Relaxed structures: SrPdSi3

Films of SrPdSi3 with (100) faces were cut to different thicknesses. Each has the bulk's composition, and bare surfaces. The in-plane lattice was held at the bulk's, and all atoms relaxed.

The (100) surface of SrPdSi3 (I4mm), 4.3 Å film, relaxed in r2SCAN:
10
Lattice="10.0049 0 0 0 4.3118 0 0 0 15.1374" pbc="T T F"
Sr 5.07 2.156 6.305
Si 2.534 0 6.525
Si 7.605 0 6.472
Pd 1.393 2.156 6.57
Si 8.923 2.156 6.647
Si 3.92 0 8.49
Pd 6.395 0 8.568
Si 7.536 2.156 8.612
Si 2.602 2.156 8.665
Sr 0.068 0 8.833

The (100) surface of SrPdSi3 (I4mm), 4.3 Å film, relaxed in PBEsol:
10
Lattice="9.8991 0 0 0 4.2865 0 0 0 15.1374" pbc="T T F"
Sr 5.015 2.143 6.337
Si 2.508 0 6.526
Si 7.518 0 6.493
Pd 1.377 2.143 6.547
Si 8.837 2.143 6.628
Si 3.888 0 8.509
Pd 6.326 0 8.591
Si 2.568 2.143 8.644
Si 7.457 2.143 8.612
Sr 0.066 0 8.8

The (100) surface of SrPdSi3 (I4mm), 6.4 Å film, relaxed in r2SCAN:
15
Lattice="10.0049 0 0 0 4.3118 0 0 0 17.2748" pbc="T T F"
Si 7.553 0 6.396
Sr 5.064 2.156 6.447
Si 8.886 2.156 6.52
Si 2.502 0 6.69
Pd 1.402 2.156 6.663
Si 4.025 0 8.637
Pd 6.472 0 8.637
Sr 9.961 0 8.637
Si 2.711 2.156 8.637
Si 7.594 2.156 8.637
Si 2.502 0 10.585
Pd 1.402 2.156 10.612
Sr 5.064 2.156 10.828
Si 8.886 2.156 10.754
Si 7.553 0 10.878

The (100) surface of SrPdSi3 (I4mm), 6.4 Å film, relaxed in PBEsol:
15
Lattice="9.8991 0 0 0 4.2865 0 0 0 17.2748" pbc="T T F"
Si 7.476 0 6.413
Sr 5.012 2.143 6.48
Si 8.807 2.143 6.52
Si 2.46 0 6.696
Pd 1.381 2.143 6.654
Si 3.996 0 8.637
Pd 6.404 0 8.637
Sr 9.847 0 8.637
Si 2.674 2.143 8.637
Si 7.521 2.143 8.637
Si 2.46 0 10.579
Pd 1.381 2.143 10.621
Sr 5.012 2.143 10.795
Si 8.807 2.143 10.754
Si 7.476 0 10.862

The (100) surface of SrPdSi3 (I4mm), 8.5 Å film, relaxed in r2SCAN:
20
Lattice="10.0049 0 0 0 4.3118 0 0 0 19.4121" pbc="T T F"
Si 7.587 0 6.449
Sr 5.069 2.156 6.432
Si 8.885 2.156 6.52
Pd 1.371 2.156 6.604
Si 2.532 0 6.665
Si 3.965 0 8.629
Si 2.608 2.156 8.6
Si 7.581 2.156 8.626
Pd 6.453 0 8.654
Sr 10 0 8.668
Sr 4.998 2.156 10.744
Si 2.579 0 10.786
Si 7.611 0 10.812
Pd 1.45 2.156 10.758
Si 8.967 2.156 10.783
Si 7.535 2.156 12.747
Pd 6.373 0 12.808
Si 3.883 0 12.892
Sr 0.067 0 12.98
Si 2.585 2.156 12.963

The (100) surface of SrPdSi3 (I4mm), 8.5 Å film, relaxed in PBEsol:
20
Lattice="9.8991 0 0 0 4.2865 0 0 0 19.4121" pbc="T T F"
Si 7.506 0 6.473
Sr 5.008 2.143 6.474
Si 8.81 2.143 6.525
Pd 1.356 2.143 6.602
Si 2.496 0 6.666
Si 3.936 0 8.635
Si 2.573 2.143 8.608
Si 7.505 2.143 8.632
Pd 6.38 0 8.66
Sr 9.888 0 8.674
Sr 4.939 2.143 10.738
Si 2.556 0 10.78
Si 7.523 0 10.804
Pd 1.431 2.143 10.752
Si 8.885 2.143 10.777
Si 7.446 2.143 12.746
Pd 6.305 0 12.81
Sr 0.058 0 12.938
Si 3.86 0 12.887
Si 2.557 2.143 12.939

The (100) surface of SrPdSi3 (I4mm), 10.7 Å film, relaxed in r2SCAN:
25
Lattice="10.0049 0 0 0 4.3118 0 0 0 21.5495" pbc="T T F"
Si 7.571 0 6.468
Sr 5.054 2.156 6.485
Pd 1.349 2.156 6.626
Si 8.856 2.156 6.58
Si 2.515 0 6.695
Si 3.97 0 8.631
Si 2.618 2.156 8.601
Sr 0.014 0 8.669
Pd 6.442 0 8.679
Si 7.553 2.156 8.71
Si 2.591 0 10.775
Si 7.637 0 10.775
Pd 1.491 2.156 10.775
Sr 4.991 2.156 10.775
Si 9.025 2.156 10.775
Si 7.553 2.156 12.84
Sr 0.014 0 12.88
Si 3.97 0 12.918
Pd 6.442 0 12.87
Si 2.618 2.156 12.949
Si 2.515 0 14.855
Pd 1.349 2.156 14.924
Si 8.856 2.156 14.969
Si 7.571 0 15.082
Sr 5.054 2.156 15.064

The (100) surface of SrPdSi3 (I4mm), 10.7 Å film, relaxed in PBEsol:
25
Lattice="9.8991 0 0 0 4.2865 0 0 0 21.5495" pbc="T T F"
Si 7.49 0 6.489
Sr 4.993 2.143 6.53
Pd 1.335 2.143 6.634
Si 8.783 2.143 6.583
Si 2.476 0 6.71
Si 3.944 0 8.645
Si 2.588 2.143 8.618
Sr 0.002 0 8.683
Pd 6.371 0 8.684
Si 7.476 2.143 8.708
Si 2.561 0 10.775
Si 7.553 0 10.775
Pd 1.468 2.143 10.775
Sr 4.938 2.143 10.775
Si 8.938 2.143 10.775
Si 7.476 2.143 12.841
Sr 0.002 0 12.866
Si 3.944 0 12.904
Pd 6.371 0 12.865
Si 2.588 2.143 12.931
Si 2.476 0 14.839
Pd 1.335 2.143 14.916
Sr 4.993 2.143 15.019
Si 8.783 2.143 14.967
Si 7.49 0 15.06
